Relaxed structures: amorphous Ge34Si19Ga7S40

A learned potential made each cell by melting and quenching, and set its density. DFT then relaxed only the atoms.

A cell of the glass (Ga6Ge27S32Si15), relaxed in r2SCAN-D3:
80
Lattice="12.6526 0 0 0 12.6526 0 0 0 12.6526" pbc="T T T"
Si 6.376 3.126 0.068
S 10.349 4.492 0.515
Ge 12.189 1.053 0.923
S 3.879 6.592 0.863
Ge 2.713 2.58 0.976
Si 12.076 3.48 1.135
S 12.388 7.231 1.325
Ga 6.007 7.356 1.33
S 1.706 0.607 1.455
Ga 6.152 11.934 1.568
Ge 10.439 12.038 1.818
S 5.935 9.57 2.202
Ge 8.189 0.462 2.38
Ge 6.167 3.649 2.465
Si 3.049 5.813 2.66
Si 0.684 6.078 2.815
Si 3.771 3.559 2.966
Ge 11.257 9.846 3.009
S 6.807 5.957 3.06
S 12.463 4.135 3.158
S 9.412 8.554 3.348
Ge 8.192 2.707 3.661
S 4.807 0.049 3.751
Ga 7.493 9.593 3.848
S 3.646 7.397 4.142
Ge 1.127 11.477 4.266
S 1.288 1.224 4.511
S 8.03 11.73 4.602
S 0.259 6.98 4.788
Ge 3.638 1.945 4.921
Ga 5.684 6.621 5.015
Si 6.315 0.2 5.298
S 11.553 11.233 5.271
S 6.966 2.161 5.652
S 6.627 8.581 5.772
Ge 2.204 6.985 5.884
S 2.312 11.222 6.345
Si 0.652 1.797 6.515
S 5.153 5.117 6.643
Ge 9.004 8.857 6.612
Ge 11.124 2.956 6.7
S 5.578 11.976 7.116
Ge 2.165 9.129 7.289
Si 3.136 5.281 7.411
Si 11.813 10.873 7.379
Ge 0.904 12.448 7.785
Ge 2.062 3.159 7.914
S 9.201 6.986 7.981
S 0.001 8.959 8.089
Ge 9.841 1.144 8.204
S 8.335 10.108 8.749
Si 5.677 0.661 8.833
Ge 12.499 3.92 8.778
Ge 7.662 2.045 8.889
S 3.62 9.496 8.927
Si 10.108 11.441 8.854
S 2.953 6.153 9.329
Ge 3.646 1.864 9.495
Ge 8.163 4.305 9.633
Si 8.359 8.041 9.584
Ge 1.97 0.109 9.96
Ge 11.219 2.198 9.993
S 6.284 7.82 10.054
Ga 0.79 5.745 10.218
Si 2.435 10.504 10.43
S 6.116 11.884 10.425
Ge 0.325 9.302 10.699
Ge 11.319 11.163 10.938
Ge 12.53 0.596 11.188
S 6.416 4.795 11.243
Ga 9.568 3.243 11.418
S 9.16 7.415 11.468
Si 7.084 6.891 11.815
Ge 4.357 1.974 11.92
Ge 1.218 7.419 12.116
Si 4.865 12.249 12.152
S 3.527 10.524 12.289
S 8.03 1.79 12.513
S 1.197 3.957 12.614
S 9.825 10.874 12.572

A cell of the glass (Ga6Ge27S32Si15), relaxed in r2SCAN-D3:
80
Lattice="12.6526 0 0 0 12.6526 0 0 0 12.6526" pbc="T T T"
S 0.882 7.517 0.25
Si 0.945 0.829 0.532
Ge 11.976 4.599 0.485
S 9.494 9.873 0.597
S 11.876 2.187 0.672
Si 4.113 9.74 0.692
Ge 9.299 4.941 0.915
Ge 3.884 5.3 1.189
Ge 5.181 11.808 1.184
S 8.408 0.906 1.31
Si 3.67 1.062 1.267
Ge 7.428 7.069 1.296
Ge 4.978 3.068 1.418
Ge 1.394 5.66 1.561
Si 8.164 9.173 2.158
S 1.891 0.597 2.424
S 3.453 8.759 2.453
Ge 8.517 3.208 2.551
Ge 5.908 5.731 2.699
Ge 6.551 10.817 3.002
Ge 7.647 0.349 3.554
Ge 6.208 3.38 3.576
S 9.584 8.748 3.741
Si 1.119 6.044 3.948
S 12.217 2.723 4.063
Ga 4.953 9.353 4.097
S 9.909 12.334 4.194
Ga 9.974 2.306 4.39
S 10.052 5.347 4.442
S 2.886 5.025 4.657
Si 12.069 4.68 4.767
S 6.282 7.476 4.807
S 0.784 7.96 4.775
Si 8.278 8.111 5.307
S 4.483 1.153 6.043
S 2.289 11.254 5.979
Ge 3.6 9.339 6.123
Si 9.477 11.717 6.183
Ge 9.299 6.187 6.472
S 5.957 4.214 6.583
S 8.117 9.985 6.61
Si 9.484 2.437 6.762
Ge 2.826 5.783 6.77
S 12.544 4.861 6.937
S 1.067 1.563 6.974
Ge 1.642 7.968 6.983
S 11.225 10.931 7.073
Si 3.908 12.049 7.125
S 8.441 0.583 7.291
Si 3.148 1.972 7.553
Ge 8.021 4.33 7.578
Ga 11.8 2.745 7.675
S 4.992 10.352 7.664
Ge 11.406 6.895 7.782
Ge 4.222 4.14 8.063
Ge 9.917 9.428 8.344
Ga 0.976 11.882 8.413
S 3.489 0.399 8.994
Ge 7.823 5.439 9.809
S 10.769 6.123 9.95
S 12.145 2.808 9.982
S 1.573 5.342 10.071
S 1.68 8.987 10.135
S 9.418 11.176 10.069
Ge 5.404 4.745 10.177
Ge 11.379 12.45 10.426
Si 12.241 4.835 10.706
S 6.857 9.284 10.702
S 6.481 1.029 10.838
Si 2.075 7.14 11.14
Ga 10.269 1.834 11.466
Ge 8.581 3.763 11.532
Ge 4.287 6.395 11.641
Si 8.159 10.606 11.742
Ge 6.176 3.061 11.874
S 2.622 1.392 12.024
Ga 1.957 10.001 12.166
Ge 5.762 8.196 12.384
S 0.089 11.597 12.484
Si 7.031 12.539 12.533

A cell of the glass (Ga6Ge27S32Si15), relaxed in r2SCAN-D3:
80
Lattice="12.6526 0 0 0 12.6526 0 0 0 12.6526" pbc="T T T"
Ge 6.378 0.245 0.204
S 5.116 2.139 0.17
S 4.772 11.357 0.409
Si 0.414 2.554 0.595
Ge 11.492 10.03 0.937
S 9.307 7.216 1.134
Ge 10.411 12.33 1.356
Ge 1.888 4.328 1.462
S 4.6 7.293 1.556
Si 8.264 2.978 1.675
Ge 5.858 3.423 1.833
Ge 0.291 6.135 1.809
Si 8.125 0.635 1.919
Ga 2.764 8.751 2.007
Ge 12.331 1.047 2.235
Ge 4.199 5.216 2.347
Ge 10.581 5.976 2.468
S 1.553 0.065 3.037
S 3.832 10.355 3.196
Ge 9.673 3.879 3.369
Si 1.295 7.436 3.477
S 6.809 0.444 3.8
Ge 5.142 2.195 3.845
Ge 11.674 2.58 3.982
S 12.43 8.762 4.342
Ge 2.617 1.441 4.488
Ge 10.401 7.45 4.497
S 8.807 9.027 4.513
S 10.42 11.96 4.643
Ge 4.366 5.847 4.791
Ge 1.119 3.567 4.914
Si 3.62 9.559 5.109
Ge 1.986 5.91 5.25
Ge 8.448 4.166 5.486
S 5.035 7.912 5.498
Ge 5.765 3.904 5.638
Ge 11.025 1.119 5.908
Si 9.582 10.471 5.913
Ga 1.387 9.276 6.096
Ge 7.083 0.739 6.265
S 9.733 6.1 6.368
S 4.444 11.185 6.36
Si 2.861 12.633 6.413
S 9.017 2.198 6.65
S 0.038 3.585 6.949
S 1.036 11.539 6.892
S 8.046 11.403 7.1
Ge 1.122 7.136 7.196
S 10.757 9.563 7.409
Ga 11.818 5.698 7.453
Ga 4.819 2.95 7.705
S 3.248 1.291 8.034
Ge 12.03 0.223 8.065
S 3.964 5.457 8.691
Ge 0.645 2.37 9.023
Ge 10.021 11.232 8.959
Si 2.299 6.792 9.256
S 5.701 2.776 9.739
Si 11.425 5.21 9.712
S 10.972 3.093 9.814
S 4.085 10.235 9.798
S 9.77 6.409 10.364
Si 4.602 4.405 10.501
Si 0.855 5.642 10.724
Si 3.157 8.515 10.71
S 6.937 12.207 10.78
Si 5.637 10.566 11.267
S 6.766 8.834 11.601
S 10.188 9.657 11.619
S 1.774 1.857 11.745
Ge 2.439 4.073 11.675
S 5.996 5.438 11.654
S 10.229 0.518 11.924
Ga 4.998 7.446 11.867
Si 10.508 7.606 11.994
Ga 10.882 2.683 12.114
Ge 0.192 7.251 12.339
S 0.66 10.989 12.388
S 8.946 3.825 12.545
Si 1.69 9.131 12.482

A cell of the glass (Ga4Ge27S31Si15), relaxed in r2SCAN-D3:
77
Lattice="12.4994 0 0 0 12.4994 0 0 0 12.4994" pbc="T T T"
S 12.39 4.694 0.038
Ge 9.195 10.138 0.45
S 6.691 6.777 0.642
Si 4.421 11.742 0.644
S 3.286 5.439 0.781
Ge 8.872 2.346 1.065
S 12.293 1.416 1.445
Ge 6.495 3.073 1.463
S 11.252 10.597 1.533
Si 3.398 1.099 1.577
S 5.602 10.528 1.918
Ge 10.126 6.928 2.002
Ge 11.813 5.118 2.253
Si 6.685 5.389 2.306
S 2.636 8.992 2.369
Ga 10.905 2.801 2.575
Ga 2.839 6.802 2.706
Si 1.376 1.178 2.837
Ge 5.089 1.801 3.078
S 8.579 5.651 3.338
S 5.173 6.233 3.65
Si 10.957 11.073 3.588
Ge 1.111 5.61 3.93
Ge 5.867 11.75 3.852
Ge 10.779 8.619 4.016
S 7.426 9.198 4.059
Si 0.707 11.735 4.142
S 9.284 12.272 4.116
Si 1.859 9.636 4.261
Ge 1.932 3.19 4.376
Ge 4.425 3.409 4.949
Si 6.171 7.793 4.914
S 10.982 2.574 5.049
Ge 0.38 7.877 5.173
Ge 8.539 7.394 5.281
Ge 3.963 10.401 5.353
Si 0.442 2.413 6.037
Ga 10.071 0.619 6.187
S 4.693 8.409 6.262
Ge 0.947 0.104 6.377
S 4.464 1.501 6.417
S 7.018 12.028 7.118
Ge 3.234 12.147 7.156
S 7.397 3.084 7.379
Ge 11.584 11.401 7.372
Ga 12.486 8.805 7.57
Si 6.162 1.408 7.726
S 0.431 3.496 7.836
S 8.746 9.44 7.986
Si 9.107 1.986 8.191
S 2.133 8.929 8.54
S 11.221 7.275 8.673
Si 7.793 11.094 8.934
S 3.258 0.737 9.306
S 9.994 3.612 9.437
S 11.388 0.1 9.452
Si 9.781 8.463 9.637
Ge 12.186 2.448 9.817
Ge 9.123 0.306 9.923
Ge 5.381 1.421 9.997
S 2.216 5.421 10.006
Si 2.493 7.589 10.116
S 6.284 10.51 10.293
S 8.211 7.233 10.362
S 4.611 7.747 10.559
S 10.623 9.721 11.076
Ge 1.824 0.192 11.21
Ge 6.074 3.446 11.419
Ge 8.632 3.756 11.483
Ge 4.998 5.823 11.664
Ge 6.228 12.356 11.667
S 1.244 7.927 11.83
Si 1.528 5.848 11.977
S 2.938 10.793 11.985
S 2.957 2.063 12.217
Ge 8.865 6.181 12.234
Ge 8.616 0.134 12.354

A cell of the glass (Ga6Ge27S32Si15), relaxed in r2SCAN-D3:
80
Lattice="12.6526 0 0 0 12.6526 0 0 0 12.6526" pbc="T T T"
Ge 2.387 6.8 0.039
S 9.873 7.252 0.114
Si 0.667 10.654 0.363
S 0.299 8.502 0.468
Si 3.704 2.672 0.716
Ge 8.916 5.403 1.016
Si 1.425 3.1 1.502
S 3.884 7.837 1.521
Ge 4.162 10.443 1.567
Si 11.191 7.98 1.693
Ge 10.668 2.335 1.813
Ge 6.639 5.056 1.862
Ga 6.897 2.542 1.992
S 4.834 1.546 2.149
Ge 1.386 5.39 2.057
S 8.791 1.09 2.412
S 9.932 9.534 2.37
Ge 0.435 11.534 2.523
Ge 0.172 1.389 2.747
Ge 10.15 4.548 2.947
Ge 11.965 6.143 3.053
Si 3.842 6.983 3.536
Ge 2.494 10.555 3.514
S 6.083 6.742 3.584
S 3.015 5.069 3.665
Ge 11.205 10.76 3.814
Ge 10.052 0.298 4.402
S 2.613 12.154 5.036
Ge 12.158 1.478 5.145
Ge 2.918 8.623 5.054
Ge 8.986 5.047 5.251
Si 6.705 5.756 5.476
Ge 12.17 6.087 5.48
S 5.563 4.017 5.669
S 8.517 11.915 5.714
S 5.545 0.575 6.049
S 10.111 6.876 6.017
Ge 11.968 10.069 6.028
Ge 0.752 8.077 6.203
S 2.671 2.075 6.334
Ge 12.037 3.672 6.332
Ge 0.752 12.179 6.492
Ga 4.53 9.013 6.972
Si 7.354 0.383 7.126
S 6.487 7.247 7.087
Ga 9.822 4.019 7.364
Ge 9.74 10.132 7.395
Si 4.098 1.083 7.562
Si 1.364 3.247 7.574
Ga 6.326 3.645 7.776
S 8.195 2.196 7.924
S 2.391 5.041 7.864
Si 1.024 8.086 8.604
Si 5.245 10.709 8.616
S 10.624 12.033 8.639
S 3.214 7.963 8.733
S 3.489 12.012 8.673
S 7.104 11.779 8.828
Ge 6.77 5.729 8.982
S 4.865 2.431 9.051
S 0.72 1.997 9.23
S 0.853 10.06 9.409
Ge 9.14 5.285 9.49
Ga 3.364 4.393 9.785
S 0.204 6.568 9.87
S 10.019 9.166 9.927
Si 11.533 10.668 9.939
Ga 10.679 7.039 10.254
S 5.557 9.657 10.469
Ge 4.953 5.937 10.738
Si 1.86 2.828 10.812
Si 3.902 8.263 10.851
Ge 9.004 4.009 11.665
S 3.103 1.362 11.763
S 11.837 11.641 11.831
Ge 10.753 2.116 11.957
S 6.911 2.893 12.15
S 0.284 3.448 12.248
S 2.696 10.78 12.433
Si 5.304 4.404 12.585

A cell of the glass (Ga6Ge27S32Si15), relaxed in r2SCAN-D3:
80
Lattice="12.6526 0 0 0 12.6526 0 0 0 12.6526" pbc="T T T"
S 0.711 1.666 0.042
Ga 8.973 6.372 0.018
Ge 6.099 9.585 0.008
Ge 11.983 10.856 0.155
Ga 3.015 11.246 0.227
S 4.957 12.431 0.524
S 7.081 7.463 0.935
S 11.092 0.019 1.24
Ge 4.289 1.795 1.214
Ge 0.388 7.066 1.625
Si 9.221 11.955 1.808
Ge 1.965 2.151 1.903
Ge 10.726 5.963 1.904
Ge 12.523 9.425 2.081
S 8.025 1.049 2.241
Ge 11.234 3.502 2.32
S 3.885 5.806 2.369
Ge 1.972 10.603 2.427
Si 7.491 7.252 3.056
Si 0.852 3.857 3.238
Ge 1.537 0.193 3.288
S 5.067 2.368 3.271
S 7.109 5.153 3.346
Ge 1.884 6.04 3.433
Ge 9.752 7.388 3.743
S 9.205 10.858 3.655
Si 6.582 1.006 3.882
Si 10.901 9.49 3.871
Si 5.26 6.041 3.973
S 5.88 8.113 4.126
Ge 10.712 1.361 4.314
S 5.805 11.735 4.315
Ge 3.62 12.37 4.639
S 2.831 10.105 4.81
Ge 10.829 3.77 4.914
Ge 0.326 0.532 5.443
Ge 0.467 3.105 5.469
S 7.199 2.105 5.594
Ga 10.47 6.038 5.662
S 4.664 5.285 5.84
S 12.469 7.26 5.823
Ge 2.624 6.342 5.97
Si 11.992 9.376 6.06
Ge 9.014 0.908 6.322
Si 1.598 10.027 6.64
Ge 2.511 0.596 6.713
Ge 1.456 4.573 7.217
S 7.508 7.348 7.584
S 4.827 9.22 7.646
Si 2.853 8.287 7.68
Ge 2.856 2.704 8.118
S 10.202 5.603 8.06
S 2.096 11.497 8.106
Si 10.977 9.191 8.24
S 9.571 1.927 8.354
Si 9.379 7.524 8.621
Ga 12.48 5.832 8.747
Si 5.973 7.977 8.921
S 6.241 0.826 9.179
S 6.781 4.08 9.236
S 1.07 2.009 9.331
S 12.462 8.119 9.399
S 10.435 10.958 9.381
Si 7.859 2.169 9.517
Ge 4.928 2.615 9.686
S 4.814 6.524 9.921
Ge 2.868 7.79 10.205
S 7.121 9.103 10.466
Si 9.059 8.028 10.893
S 12.435 5.122 11.028
Ga 1.189 3.276 11.133
Si 10.109 10.125 11.409
S 8.453 2.396 11.546
Ge 1.158 12.176 11.529
Ge 7.341 4.407 11.624
S 3.865 9.429 11.551
S 2.954 4.532 11.854
Ga 1.463 6.522 11.988
Ge 4.984 3.391 12.097
S 8.453 11.108 12.565
